Crystal record: Cs5CoSO2 (P4/mmm)

Cs5CoSO2 was built from K5CoSeO2 (P4/mmm; itself a constructed crystal) by replacing K by Cs, then replacing Se by S.

Structure relaxed by PBEsol in the program ABINIT. Also run on that structure: PBEsol+SOC (VASP). Relaxed separately: LDA+U (VASP; U = 3.32 eV on Co d) and the machine-learned potential PET-OMat-S.

Computing times, on virtual CPUs of a shared Intel Xeon server
Method | k-points | One run
PBEsol (ABINIT) | 4×4×3 | 13 min on 16 CPUs
PBEsol+SOC (VASP) | 4×4×3 | not given
LDA+U (VASP) | 4×4×3 | not given
r2SCAN (GPAW) | 4×4×3 | not given
MS1 (VASP) | 4×4×3 | not given
PBE0-1/3 (VASP) | 3×3×2 | not given
HSE06 (VASP) | 3×3×2 | not given
PET-OMat-S | n/a | under 1 s on 1 CPU
PBEsol+DMFT (w2dynamics) | 6×6×4 | not given
One run is the wall time to compute the 9-atom cell from scratch, at fixed geometry with those k-points, plus any analysis of its bands, orbitals and charges, which differs between methods. Semilocal runs correct the energies, forces and stresses of HSE06 (VASP) for a coarse k-mesh, and a single run's time leaves them out. DMFT's k-points and times are for primitive cells, which can have fewer atoms, and one run covers its bands and all the iterations of its loop.

A machine-learned potential finds that this structure, once disturbed, distorts and gains at least 15 meV per atom. The spins were started parallel, and another order may lie lower.

The crystal is tetragonal (P4/mmm). Its primitive cell in POSCAR format:
Cs5CoSO2
1.0
5.761 0 0
0 5.761 0
0 0 9.2143
O Cs Co S
2 5 1 1
Direct
0 0 0.3134
0 0 0.6866
0 0 0
0 0.5 0.2633
0 0.5 0.7367
0.5 0 0.2633
0.5 0 0.7367
0 0 0.5
0.5 0.5 0

At 0 K, PBEsol in the program VASP finds no imaginary vibration at the zone centre, though PET-OMat-S finds it unstable, with imaginary vibration at the zone centre (down to 130i cm⁻¹).

Property | Method and value
Band gap (eV) | PBEsol+SOC gives 0.56, LDA+U gives 1.20
Spin moment per atom (μB) | PBEsol gives 0.22, PBEsol+SOC gives 0.22, LDA+U gives 0.22
Volume per atom (Å³) | PBEsol gives 33.98, LDA+U gives 32.40, PET-OMat-S gives 37.07
Highest TO phonon at Γ (cm⁻¹) | PET-OMat-S gives 659

Dynamical mean-field theory (PBEsol+DMFT in w2dynamics; U = 8.1 eV and J = 0.88 eV on Co d; a static U of 8 eV on O p and 3 eV on S p) describes the paramagnet at 600 K. Such results depend on U and J, and a gap is typically 0.6 eV off. The paramagnet is an insulator, whose states are 77% Co d just below the gap and 28% just above. It has a gap of about 1.3 eV and unscreened d moments of up to 2.0 μB.